Relaxed structures from a DFT study of these cases:
- the reaction O-H* + Ru(acac)3 → O-Ru(acac)2* + Hacac (Ru(acac)3 = tris(acetylacetonato)ruthenium) at a full inhibitor layer of (dimethylamino)trimethylsilane (bound by SiMe3(NMe2) + H* → SiC3H9* + C2H7N; 2.8 per nm²), less one molecule per cell, on amorphous SiO2 with 4.1 OH per nm²
- tris(acetylacetonato)ruthenium adsorbed on a full inhibitor layer of (dimethylamino)trimethylsilane (bound by SiMe3(NMe2) + H* → SiC3H9* + C2H7N; 2.8 per nm²), less one molecule per cell, on amorphous SiO2 with 4.1 OH per nm²
- the reaction O-[C3H9Si]* + Ru(acac)3 → O-Ru(acac)2* + [C3H9Si]acac (Ru(acac)3 = tris(acetylacetonato)ruthenium) at a full inhibitor layer of (dimethylamino)trimethylsilane (bound by SiMe3(NMe2) + H* → SiC3H9* + C2H7N; 2.8 per nm²), less one molecule per cell, on amorphous SiO2 with 4.1 OH per nm²
- the reaction O-H* + Ru(acac)3 → O-Ru(acac)2* + Hacac (Ru(acac)3 = tris(acetylacetonato)ruthenium) at a full inhibitor layer of (dimethylamino)trimethylsilane (bound by SiMe3(NMe2) + H* → SiC3H9* + C2H7N; 2.8 per nm²) on amorphous SiO2 with 4.1 OH per nm²
- tris(acetylacetonato)ruthenium adsorbed on a full inhibitor layer of (dimethylamino)trimethylsilane (bound by SiMe3(NMe2) + H* → SiC3H9* + C2H7N; 2.8 per nm²) on amorphous SiO2 with 4.1 OH per nm²
- the reaction O-[C3H9Si]* + Ru(acac)3 → O-Ru(acac)2* + [C3H9Si]acac (Ru(acac)3 = tris(acetylacetonato)ruthenium) at a full inhibitor layer of (dimethylamino)trimethylsilane (bound by SiMe3(NMe2) + H* → SiC3H9* + C2H7N; 2.8 per nm²) on amorphous SiO2 with 4.1 OH per nm²

They can include metastable forms and reference structures, such as a clean host or a free molecule. Learned potentials proposed many of the starting structures, and made any amorphous part.

A slab (C24H57O66RuSi32, net moment 1 μB), relaxed in r2SCAN+rVV10 with the first 34 atoms held:
180
Lattice="12.0481 0 0 -0.1842 12.0409 0 0 0 32.5" pbc="T T F"
H 6.495 8.504 6
H 1.397 2.37 6.221
H 5.891 4.253 6.189
H 11.44 11.547 6.236
O 0.269 11.591 6.618
O 0.771 2.226 6.933
O 8.161 3.645 7.092
H 10.633 4.226 7.212
Si 6.606 3.958 7.436
Si 6.571 8.685 7.449
Si 0.771 0.764 7.654
O 7.192 10.182 7.744
H 2.94 4.14 7.884
Si 9.444 3.98 8.027
O 5.941 2.668 8.148
O 7.549 7.546 8.092
O 5.076 8.57 8.086
O 2.237 0.405 8.21
O 6.488 5.182 8.481
O 9.145 0.083 8.704
O 11.695 0.874 8.784
O 9.067 5.368 8.81
O 3.884 10.753 8.875
O 9.703 2.679 8.951
Si 7.654 6.183 8.968
Si 7.948 10.878 9.001
Si 3.326 0.06 9.347
Si 10.2 1.178 9.301
Si 4.285 9.267 9.312
O 8.806 9.659 9.647
O 2.968 8.441 9.835
O 6.863 11.426 10.101
O 5.329 9.28 10.562
O 2.308 11.819 10.685
Si 3.016 4.304 9.325
O 3.055 5.9 9.442
O 4.472 1.16 9.661
Si 5.356 2.514 9.657
O 4.372 3.737 9.992
O 1.794 3.625 10.146
O 7.292 6.457 10.514
Si 2.864 7.016 10.561
O 6.539 2.639 10.762
O 10.335 1.102 10.908
O 1.409 6.765 11.234
Si 9.213 9.481 11.21
O 11.732 3.28 11.542
O 10.689 10.034 11.489
O 4.137 7.034 11.582
Si 1.299 3.329 11.663
O 9.013 7.963 11.707
Si 7.112 11.472 11.723
O 9.032 3.187 11.754
Si 10.447 2.38 11.914
Si 7.675 7.079 11.943
Si 4.973 8.402 11.917
Si 7.592 2.46 11.973
Si 2.005 0.3 12.131
O 7.895 0.878 12.069
O 8.202 10.365 12.092
O 1.969 1.935 12.196
O 0.324 11.832 12.383
O 6.412 7.96 12.53
O 1.702 4.586 12.64
Si 1.166 6.131 12.712
Si 11.373 10.651 12.82
O 5.926 11.207 12.801
O 3.988 9.255 12.868
O 7.987 5.942 13.038
O 11.704 6.145 13.298
O 2.768 11.64 13.252
O 10.698 1.892 13.423
O 7.053 2.865 13.449
O 0.149 9.389 13.407
O 1.926 7.229 13.656
O 10.302 11.335 13.841
Si 3.36 10.291 13.944
Si 1.115 8.486 14.342
Si 10.211 0.778 14.49
Si 5.942 11.309 14.45
Si 8.343 6.126 14.617
H 4.328 3.285 14.714
O 9.697 7.016 14.721
O 6.081 0.837 14.827
O 8.661 1.148 14.809
Si 7.252 1.941 14.786
H 5.074 4.885 14.831
Si 11.232 6.534 14.831
O 2.25 9.517 14.844
H 1.861 1.809 14.914
H 6.627 7.521 14.86
O 4.53 10.705 14.96
O 7.146 10.54 15.171
H 0.889 3.217 15.379
C 4.568 4.102 15.401
O 8.734 4.75 15.363
O 7.094 6.844 15.361
O 0.125 7.748 15.393
H 8.059 4.133 15.72
C 1.42 2.342 15.761
H 3.622 4.509 15.764
O 11.403 5.271 15.829
H 3.196 6.834 15.767
O 11.008 0.898 15.862
H 10.592 4.738 15.87
O 7.044 2.894 16.081
H 9.509 8.83 16.074
H 4.093 8.303 16.23
H 10.149 10.452 16.334
H 1.155 11.113 16.284
H 2.244 2.701 16.379
C 3.821 7.291 16.53
H 4.748 6.72 16.612
C 9.434 9.716 16.701
Si 0.302 1.252 16.766
Si 5.625 3.487 16.803
Si 7.699 10.365 16.757
H 4.495 1.281 17.093
H 1.539 6.105 17.241
H 6.526 8.222 17.211
C 0.955 11.689 17.189
H 8.603 0.665 17.33
H 6.7 5.621 17.483
H 6.87 0.43 17.612
C 4.754 2.128 17.732
C 6.568 9.212 17.66
H 9.74 9.436 17.714
H 5.548 9.597 17.728
H 1.918 11.856 17.678
C 7.665 11.994 17.668
H 0.351 11.063 17.85
C 3.156 7.334 17.871
H 11.211 3.053 18.019
C 6.2 4.792 17.987
H 3.824 2.537 18.14
C 1.963 6.628 18.088
C 11.748 2.14 18.286
H 11.651 5.553 18.302
H 5.345 1.759 18.574
H 5.369 5.208 18.566
H 6.905 4.355 18.7
O 3.754 8.056 18.735
H 6.917 9.079 18.688
H 7.855 11.779 18.724
H 11.074 1.51 18.871
H 0.535 2.428 18.931
C 11.898 5.984 19.269
C 1.195 6.646 19.255
H 11.141 6.722 19.543
H 11.88 5.208 20.038
H 2.899 0.974 20.103
H 1.262 11.976 20.108
O 1.518 7.213 20.359
O 2.436 9.864 20.536
C 2.385 0.157 20.61
H 4.113 3.623 20.608
O 4.092 6.211 20.719
Ru 3.296 8.037 20.673
C 3.057 10.962 20.67
H 7.465 9.842 20.827
C 4.433 11.112 20.901
H 4.987 0.085 20.977
O 5.116 8.834 21.048
C 5.359 10.084 21.096
H 5.632 4.135 21.325
H 6.987 11.492 21.309
C 6.78 10.431 21.438
C 4.557 4.058 21.506
H 2.159 0.486 21.628
C 3.99 5.431 21.729
H 4.385 3.396 22.352
H 6.969 10.158 22.48
O 2.866 8.053 22.625
C 3.433 5.762 22.966
C 2.935 7.014 23.359
H 3.43 4.985 23.717
H 1.382 7.482 24.734
C 2.439 7.209 24.762
H 2.972 8.043 25.221
H 2.564 6.318 25.374

A slab (C24H57O66RuSi32, net moment 1 μB), relaxed in r2SCAN+rVV10 with the first 34 atoms held:
180
Lattice="12.0481 0 0 -0.1842 12.0409 0 0 0 32.5" pbc="T T F"
H 6.495 8.504 6
H 1.397 2.37 6.221
H 5.891 4.253 6.189
H 11.44 11.547 6.236
O 0.269 11.591 6.618
O 0.771 2.226 6.933
O 8.161 3.645 7.092
H 10.633 4.226 7.212
Si 6.606 3.958 7.436
Si 6.571 8.685 7.449
Si 0.771 0.764 7.654
O 7.192 10.182 7.744
H 2.94 4.14 7.884
Si 9.444 3.98 8.027
O 5.941 2.668 8.148
O 7.549 7.546 8.092
O 5.076 8.57 8.086
O 2.237 0.405 8.21
O 6.488 5.182 8.481
O 9.145 0.083 8.704
O 11.695 0.874 8.784
O 9.067 5.368 8.81
O 3.884 10.753 8.875
O 9.703 2.679 8.951
Si 7.654 6.183 8.968
Si 7.948 10.878 9.001
Si 3.326 0.06 9.347
Si 10.2 1.178 9.301
Si 4.285 9.267 9.312
O 8.806 9.659 9.647
O 2.968 8.441 9.835
O 6.863 11.426 10.101
O 5.329 9.28 10.562
O 2.308 11.819 10.685
Si 3.015 4.302 9.326
O 3.05 5.898 9.447
O 4.472 1.16 9.661
Si 5.357 2.515 9.658
O 4.373 3.738 9.989
O 1.795 3.622 10.15
O 7.287 6.455 10.514
Si 2.864 7.017 10.565
O 6.538 2.64 10.767
O 10.335 1.098 10.907
O 1.415 6.771 11.248
Si 9.211 9.478 11.211
O 11.734 3.273 11.549
O 10.69 10.019 11.493
O 4.139 7.037 11.583
Si 1.301 3.325 11.666
O 9.006 7.961 11.704
Si 7.113 11.473 11.722
O 9.038 3.184 11.755
Si 10.449 2.371 11.917
Si 7.668 7.079 11.941
Si 4.971 8.406 11.918
Si 7.597 2.459 11.974
Si 1.997 0.298 12.129
O 7.9 0.877 12.064
O 8.203 10.366 12.093
O 1.972 1.932 12.199
O 0.312 11.837 12.363
O 6.41 7.967 12.529
O 1.703 4.582 12.643
Si 1.174 6.128 12.722
Si 11.385 10.642 12.814
O 5.924 11.213 12.796
O 3.988 9.258 12.873
O 7.972 5.948 13.043
O 11.71 6.153 13.301
O 2.743 11.626 13.255
O 10.698 1.872 13.422
O 0.196 9.393 13.383
O 7.07 2.858 13.455
O 1.94 7.214 13.678
O 10.321 11.309 13.855
Si 3.354 10.289 13.951
Si 1.131 8.482 14.34
Si 5.934 11.312 14.443
Si 10.223 0.757 14.494
Si 8.332 6.164 14.618
O 9.694 7.046 14.701
O 6.094 0.836 14.835
O 8.669 1.115 14.807
Si 7.273 1.932 14.791
H 4.38 3.369 14.788
Si 11.223 6.548 14.827
H 6.637 7.581 14.813
O 2.265 9.501 14.87
H 1.917 1.767 14.988
H 5.09 4.982 14.952
O 4.519 10.727 14.959
O 7.12 10.507 15.163
O 7.098 6.925 15.346
H 0.962 3.209 15.386
O 8.717 4.804 15.391
O 0.114 7.771 15.386
C 4.619 4.163 15.501
H 8.057 4.15 15.711
C 1.455 2.328 15.805
O 11.383 5.3 15.839
O 11.024 0.882 15.861
H 3.674 4.526 15.907
H 10.567 4.778 15.895
O 7.093 2.889 16.081
H 2.769 6.62 16.111
H 9.968 10.095 16.274
H 2.259 2.681 16.455
H 9.234 8.504 16.457
H 1.142 11.136 16.457
Si 0.275 1.299 16.802
C 9.234 9.52 16.844
Si 7.555 10.3 16.777
Si 5.716 3.524 16.859
H 4.221 6.798 17.113
C 3.151 6.99 17.065
H 2.974 8.068 17.086
H 4.547 1.358 17.215
H 6.197 8.255 17.166
H 8.645 0.518 17.337
C 0.893 11.745 17.329
H 6.794 5.686 17.445
H 6.89 0.472 17.545
H 5.267 9.719 17.516
C 6.252 9.253 17.599
H 0.612 7.221 17.689
C 7.624 11.938 17.661
C 4.864 2.198 17.838
H 11.175 3.183 17.883
H 9.571 9.492 17.885
H 1.825 11.931 17.869
C 6.4 4.825 17.987
H 0.239 11.151 17.973
C 11.668 2.275 18.24
C 2.448 6.33 18.216
H 3.98 2.636 18.313
C 1.096 6.584 18.416
H 10.534 6.727 18.426
H 5.502 1.822 18.641
H 7.209 4.395 18.584
H 5.616 5.17 18.665
H 6.478 9.138 18.663
H 7.749 11.742 18.731
H 10.941 1.703 18.822
H 0.426 2.59 18.908
O 3.172 5.537 18.926
H 10.355 5.172 19.272
C 10.835 6.152 19.3
C 0.274 5.969 19.372
H 3.397 0.666 19.905
H 1.669 0.505 20.187
H 10.487 6.654 20.206
O 2.546 3.057 20.328
O 0.681 5.22 20.316
C 2.622 0.74 20.669
H 3.101 9.507 20.67
Ru 2.626 5.031 20.777
H 7.196 4.886 20.897
C 2.567 2.141 21.206
O 4.559 4.751 21.205
O 2.634 6.983 21.183
C 3.706 7.623 21.447
H 2.804 0.009 21.453
C 5.338 5.716 21.52
C 4.982 7.066 21.609
C 3.517 9.104 21.596
C 6.753 5.304 21.803
H 4.446 9.621 21.827
H 5.776 7.755 21.86
H 7.364 6.134 22.147
H 2.787 9.298 22.385
C 2.481 2.334 22.595
H 6.756 4.513 22.555
O 2.184 4.696 22.696
H 2.51 1.446 23.211
C 2.262 3.544 23.249
C 2.054 3.563 24.735
H 1.04 3.906 24.95
H 2.205 2.586 25.186
H 2.736 4.285 25.186

A slab (C9H36O60Si32), relaxed in r2SCAN+rVV10 with the first 34 atoms held:
137
Lattice="12.0481 0 0 -0.1842 12.0409 0 0 0 27.5" pbc="T T F"
H 6.495 8.504 6
H 1.397 2.37 6.221
H 5.891 4.253 6.189
H 11.44 11.547 6.235
O 0.269 11.591 6.618
O 0.771 2.226 6.933
O 8.161 3.645 7.092
H 10.633 4.226 7.212
Si 6.606 3.958 7.436
Si 6.571 8.685 7.449
Si 0.771 0.764 7.654
O 7.192 10.182 7.743
H 2.94 4.14 7.884
Si 9.444 3.98 8.027
O 5.941 2.668 8.148
O 7.549 7.546 8.092
O 5.076 8.57 8.086
O 2.237 0.405 8.21
O 6.488 5.182 8.481
O 9.145 0.083 8.704
O 11.695 0.874 8.784
O 9.067 5.368 8.81
O 3.884 10.753 8.875
O 9.703 2.679 8.951
Si 7.654 6.183 8.968
Si 7.948 10.878 9
Si 3.326 0.06 9.347
Si 10.2 1.178 9.301
Si 4.285 9.267 9.312
O 8.806 9.659 9.647
O 2.968 8.441 9.835
O 6.863 11.426 10.101
O 5.329 9.28 10.562
O 2.308 11.819 10.685
Si 3.013 4.302 9.327
O 3.042 5.898 9.452
O 4.471 1.16 9.661
Si 5.356 2.515 9.656
O 4.373 3.74 9.991
O 1.795 3.616 10.148
O 7.289 6.452 10.516
Si 2.86 7.019 10.569
O 6.542 2.637 10.758
O 10.337 1.099 10.907
Si 9.211 9.479 11.212
O 1.413 6.774 11.258
O 10.69 10.016 11.506
O 11.738 3.275 11.555
O 4.138 7.037 11.584
O 9.041 3.187 11.745
Si 1.306 3.326 11.668
O 9.008 7.961 11.704
Si 7.114 11.476 11.719
Si 10.451 2.374 11.916
Si 7.67 7.079 11.943
Si 4.971 8.406 11.919
Si 7.601 2.463 11.964
Si 1.994 0.294 12.129
O 7.899 0.88 12.072
O 8.201 10.367 12.092
O 1.972 1.929 12.199
O 0.309 11.834 12.374
O 6.41 7.964 12.53
O 1.717 4.582 12.641
Si 1.183 6.129 12.735
Si 11.379 10.642 12.83
O 5.915 11.216 12.782
O 3.991 9.257 12.877
O 7.982 5.953 13.049
O 11.727 6.133 13.334
O 2.739 11.623 13.256
O 10.689 1.88 13.424
O 7.068 2.876 13.438
O 0.182 9.398 13.42
O 1.945 7.222 13.684
O 10.302 11.32 13.854
Si 3.352 10.286 13.955
Si 1.133 8.481 14.363
Si 5.927 11.324 14.427
Si 10.209 0.767 14.497
H 4.272 3.526 14.627
Si 8.348 6.169 14.623
O 9.713 7.04 14.716
O 6.085 0.851 14.806
O 8.662 1.152 14.828
Si 7.257 1.953 14.776
H 5.214 5.016 14.763
H 6.648 7.585 14.826
H 1.867 1.813 14.883
Si 11.241 6.54 14.859
O 2.272 9.501 14.882
O 4.518 10.74 14.956
O 7.119 10.53 15.147
H 0.79 3.195 15.161
C 4.617 4.294 15.325
O 8.713 4.802 15.397
O 7.115 6.928 15.354
O 0.135 7.758 15.415
C 1.369 2.409 15.652
H 8.036 4.168 15.715
H 3.732 4.818 15.698
O 11.017 0.876 15.863
H 10.557 4.785 15.932
O 11.382 5.294 15.875
O 7.023 2.92 16.056
H 2.149 2.9 16.237
H 9.959 10.213 16.327
H 9.269 8.593 16.399
H 1.317 11.271 16.483
Si 0.283 1.369 16.745
Si 5.599 3.561 16.724
C 9.229 9.585 16.843
Si 7.531 10.319 16.768
H 4.377 1.404 16.901
H 6.223 8.234 17.154
H 8.529 0.571 17.343
C 0.981 11.881 17.325
H 5.243 9.679 17.449
H 6.776 0.45 17.542
H 6.724 5.64 17.463
C 4.654 2.21 17.584
C 6.239 9.243 17.566
C 7.534 11.955 17.661
H 2.048 0.095 17.917
H 11.241 3.293 17.864
C 6.17 4.833 17.945
H 9.541 9.504 17.888
H 0.331 11.258 17.945
H 3.733 2.627 18.002
C 11.688 2.351 18.187
H 5.222 1.784 18.413
H 5.311 5.283 18.45
H 6.441 9.161 18.638
H 10.935 1.786 18.741
H 6.807 4.382 18.71
H 7.663 11.76 18.73
H 0.448 2.595 18.881

A slab (C24H57O66RuSi32, net moment 1 μB), relaxed in r2SCAN+rVV10 with the first 34 atoms held:
180
Lattice="12.0481 0 0 -0.1842 12.0409 0 0 0 32.5" pbc="T T F"
H 6.495 8.504 6
H 1.397 2.37 6.221
H 5.891 4.253 6.189
H 11.44 11.547 6.236
O 0.269 11.591 6.618
O 0.771 2.226 6.933
O 8.161 3.645 7.092
H 10.633 4.226 7.212
Si 6.606 3.958 7.436
Si 6.571 8.685 7.449
Si 0.771 0.764 7.654
O 7.192 10.182 7.744
H 2.94 4.14 7.884
Si 9.444 3.98 8.027
O 5.941 2.668 8.148
O 7.549 7.546 8.092
O 5.076 8.57 8.086
O 2.237 0.405 8.21
O 6.488 5.182 8.481
O 9.145 0.083 8.704
O 11.695 0.874 8.784
O 9.067 5.368 8.81
O 3.884 10.753 8.875
O 9.703 2.679 8.951
Si 7.654 6.183 8.968
Si 7.948 10.878 9.001
Si 3.326 0.06 9.347
Si 10.2 1.178 9.301
Si 4.285 9.267 9.312
O 8.806 9.659 9.647
O 2.968 8.441 9.835
O 6.863 11.426 10.101
O 5.329 9.28 10.562
O 2.308 11.819 10.685
Si 3 4.306 9.333
O 2.971 5.898 9.486
O 4.462 1.17 9.661
Si 5.348 2.523 9.652
O 4.374 3.757 9.984
O 1.8 3.594 10.161
O 7.318 6.455 10.519
Si 2.827 7.032 10.599
O 6.54 2.635 10.749
O 10.337 1.092 10.906
Si 9.185 9.491 11.231
O 1.393 6.803 11.336
O 11.751 3.253 11.58
O 4.125 7.035 11.589
O 10.651 10.053 11.555
O 9.059 3.185 11.691
Si 1.316 3.323 11.686
O 9.013 7.972 11.738
Si 7.099 11.505 11.702
Si 10.452 2.363 11.922
Si 7.618 2.484 11.939
Si 4.99 8.387 11.913
Si 7.689 7.059 11.965
Si 1.99 0.303 12.123
O 7.902 0.897 12.091
O 8.156 10.374 12.1
O 2.006 1.938 12.228
O 0.281 11.906 12.354
O 6.422 7.939 12.512
O 1.706 4.585 12.66
O 5.821 11.298 12.672
Si 1.16 6.125 12.808
Si 11.389 10.694 12.844
O 4.029 9.25 12.883
O 7.988 5.897 13.028
O 2.714 11.59 13.239
O 10.672 1.846 13.426
O 7.111 2.954 13.404
O 0.305 9.492 13.353
O 11.733 6.095 13.484
O 1.921 7.211 13.762
Si 3.371 10.276 13.939
O 10.349 11.337 13.941
H 4.182 2.877 14.077
H 4.948 4.46 14.266
Si 5.889 11.43 14.304
Si 1.141 8.527 14.359
Si 10.177 0.795 14.543
O 9.456 4.222 14.484
Si 8.638 5.636 14.492
O 6.066 0.947 14.674
Si 7.259 2.037 14.744
C 4.34 3.704 14.771
O 9.642 6.886 14.811
O 8.634 1.2 14.888
H 1.455 2.475 14.915
O 2.351 9.455 14.898
O 7.156 10.684 14.929
O 4.526 10.816 14.922
H 3.366 4.151 14.981
Si 11.234 6.601 14.991
H 6.636 7.835 14.975
H 10.185 4.189 15.124
H 1.299 11.693 15.178
O 0.013 7.967 15.371
O 7.499 5.553 15.639
H 9.65 9.236 15.712
C 1.157 2.673 15.949
H 7.35 4.634 15.921
C 6.338 8.237 15.943
H 5.282 8.502 15.859
O 10.918 0.991 15.954
O 6.825 2.94 16.032
H 0.493 3.54 15.958
O 11.468 5.494 16.12
C 1.1 11.683 16.249
Si 5.173 3.191 16.35
Si 7.317 9.768 16.302
H 4.199 0.895 16.486
H 2.053 2.948 16.506
H 0.515 10.785 16.461
C 9.132 9.567 16.611
Si 0.349 1.177 16.676
H 6.45 7.426 16.658
H 2.063 11.591 16.755
H 9.553 10.535 16.906
O 2.345 6.88 17.053
C 4.481 1.675 17.192
H 5.507 5.499 17.232
H 1.777 6.063 17.182
H 9.333 8.834 17.396
H 3.315 9.12 17.436
H 9.157 1.542 17.532
C 4.998 4.591 17.557
H 3.927 4.801 17.592
H 5.493 10.872 17.599
C 6.563 10.703 17.742
H 3.603 1.94 17.787
H 5.228 1.257 17.873
H 7.048 11.676 17.859
O 10.391 3.731 17.997
H 4.687 8.183 18.01
Ru 11.164 5.568 18.112
O 9.411 6.435 18.211
C 2.827 7.209 18.217
C 3.647 8.443 18.225
O 1.214 4.926 18.259
O 11.877 7.435 18.273
C 8.829 2.033 18.449
C 9.201 3.483 18.403
H 11.358 10.049 18.366
C 0.18 1.251 18.534
H 7.756 1.902 18.577
H 5.312 4.335 18.57
H 7.289 7.642 18.642
C 8.4 5.824 18.71
H 0.994 9.694 18.673
H 6.699 10.157 18.681
C 8.269 4.442 18.816
H 11.554 0.471 18.898
H 11.872 2.217 18.886
H 1.166 1.058 18.972
C -0.007 9.614 19.1
H 7.329 4.069 19.195
C 7.344 6.74 19.249
H 3.615 8.93 19.199
H 9.353 1.555 19.281
C 1.86 5.257 19.314
H 6.367 6.264 19.303
C 2.631 6.429 19.35
C 11.679 8.174 19.289
H -0.061 10.184 20.025
O 10.973 5.414 20.095
H 2.433 3.458 20.241
H 3.124 6.721 20.266
H 7.642 7.046 20.258
C 1.815 4.329 20.483
C 11.189 7.74 20.534
H 0.796 3.973 20.629
C 10.909 6.422 20.886
H 11.096 8.487 21.31
H 2.2 4.788 21.393
H 9.578 5.533 22.286
C 10.525 6.075 22.294
H 11.272 5.402 22.721
H 10.438 6.956 22.926

A slab (C19H49O64RuSi32, net moment 1 μB), relaxed in r2SCAN+rVV10 with the first 34 atoms held:
165
Lattice="12.0481 0 0 -0.1842 12.0409 0 0 0 32.5" pbc="T T F"
H 6.495 8.504 6
H 1.397 2.37 6.221
H 5.891 4.253 6.189
H 11.44 11.547 6.236
O 0.269 11.591 6.618
O 0.771 2.226 6.933
O 8.161 3.645 7.092
H 10.633 4.226 7.212
Si 6.606 3.958 7.436
Si 6.571 8.685 7.449
Si 0.771 0.764 7.654
O 7.192 10.182 7.744
H 2.94 4.14 7.884
Si 9.444 3.98 8.027
O 5.941 2.668 8.148
O 7.549 7.546 8.092
O 5.076 8.57 8.086
O 2.237 0.405 8.21
O 6.488 5.182 8.481
O 9.145 0.083 8.704
O 11.695 0.874 8.784
O 9.067 5.368 8.81
O 3.884 10.753 8.875
O 9.703 2.679 8.951
Si 7.654 6.183 8.968
Si 7.948 10.878 9.001
Si 3.326 0.06 9.347
Si 10.2 1.178 9.301
Si 4.285 9.267 9.312
O 8.806 9.659 9.647
O 2.968 8.441 9.835
O 6.863 11.426 10.101
O 5.329 9.28 10.562
O 2.308 11.819 10.685
Si 3.016 4.298 9.326
O 3.049 5.894 9.437
O 4.468 1.161 9.659
Si 5.354 2.512 9.652
O 4.376 3.738 9.994
O 1.803 3.607 10.154
O 7.306 6.466 10.513
Si 2.865 7.013 10.555
O 6.548 2.621 10.74
O 10.332 1.099 10.91
O 1.409 6.758 11.224
Si 9.183 9.485 11.227
O 10.652 10.045 11.546
O 11.738 3.258 11.553
O 4.138 7.025 11.574
O 9.033 3.185 11.734
Si 1.304 3.313 11.67
O 9.011 7.969 11.736
Si 7.094 11.497 11.712
Si 10.44 2.375 11.921
Si 4.99 8.383 11.913
Si 7.592 2.468 11.959
Si 7.681 7.064 11.959
Si 1.988 0.285 12.13
O 7.907 0.887 12.089
O 8.152 10.363 12.098
O 1.979 1.924 12.221
O 0.29 11.86 12.371
O 6.418 7.938 12.524
O 1.692 4.576 12.644
Si 1.15 6.121 12.696
O 5.841 11.296 12.721
O 4.016 9.239 12.873
Si 11.352 10.685 12.854
O 8.001 5.89 12.999
O 11.679 6.157 13.259
O 2.71 11.575 13.254
O 10.682 1.891 13.437
O 7.005 2.91 13.403
O 0.174 9.456 13.459
O 1.901 7.209 13.656
Si 3.36 10.249 13.946
O 10.288 11.376 13.89
Si 1.106 8.467 14.347
Si 5.895 11.392 14.362
Si 10.144 0.82 14.519
H 3.978 3.092 14.518
Si 8.553 5.636 14.497
O 9.204 4.15 14.629
H 4.791 4.654 14.633
O 6.058 0.904 14.785
Si 7.211 2.049 14.776
Si 11.279 6.444 14.839
O 9.688 6.759 14.835
O 8.605 1.224 14.856
O 2.307 9.419 14.869
O 4.519 10.761 14.94
O 7.151 10.609 14.969
H 10.072 4.142 15.073
C 4.241 3.901 15.205
H 9.612 9.178 15.264
O 0.075 7.75 15.378
H 1.33 11.708 15.356
H 3.315 4.368 15.553
O 7.33 5.78 15.555
O 11.571 5.109 15.678
O 10.891 0.955 15.931
H 0.486 3.2 15.869
H 7.192 4.93 15.993
O 6.83 2.982 16.056
H 2.056 2.494 16.183
C 9.44 9.539 16.276
H 6.566 7.899 16.35
C 1.083 11.628 16.415
Si 7.686 10.108 16.459
H 10.152 10.344 16.469
C 1.053 2.608 16.594
Si 5.278 3.32 16.632
H 0.597 10.662 16.572
H 3.802 7.257 16.704
H 4.435 0.983 16.834
Si 0.163 0.983 16.904
H 9.669 8.709 16.945
C 6.536 8.761 17.019
H 5.516 9.152 17.033
H 2.026 11.623 16.968
O 1.761 5.902 17.201
H 8.446 0.307 17.359
H 2.764 8.494 17.387
C 4.591 1.826 17.511
Ru 0.12 4.821 17.543
H 5.745 5.64 17.468
H 1.202 3.113 17.575
C 3.326 7.586 17.628
C 7.594 11.538 17.659
H 6.58 11.938 17.733
O 10.586 3.68 17.922
C 5.454 4.681 17.898
H 3.635 2.075 17.98
H 8.065 2.743 18.046
H 6.777 8.409 18.027
C 2.375 6.543 18.113
O 11.364 6.488 18.201
H 5.27 1.508 18.307
H 4.485 4.817 18.388
H 4.083 7.827 18.37
C 9.597 4.091 18.627
C 11.705 0.773 18.683
H 6.175 4.422 18.676
H 7.894 11.209 18.66
H 10.929 0.008 18.77
C 10.267 6.493 18.862
C 8.595 3.031 18.957
H 11.336 1.699 19.12
C 9.421 5.4 19.081
H 10.599 8.588 19.117
H 8.891 8.098 19.245
H 0.517 0.439 19.269
H 9.113 2.141 19.319
O 0.706 4.481 19.427
C 2.234 6.302 19.492
C 9.92 7.819 19.476
H 7.876 3.364 19.702
H 8.53 5.598 19.663
C 1.485 5.279 20.065
H 2.852 6.892 20.154
H 10.007 7.746 20.564
C 1.574 5.004 21.537
H 1.978 4.002 21.695
H 0.57 5.015 21.967
H 2.2 5.728 22.053
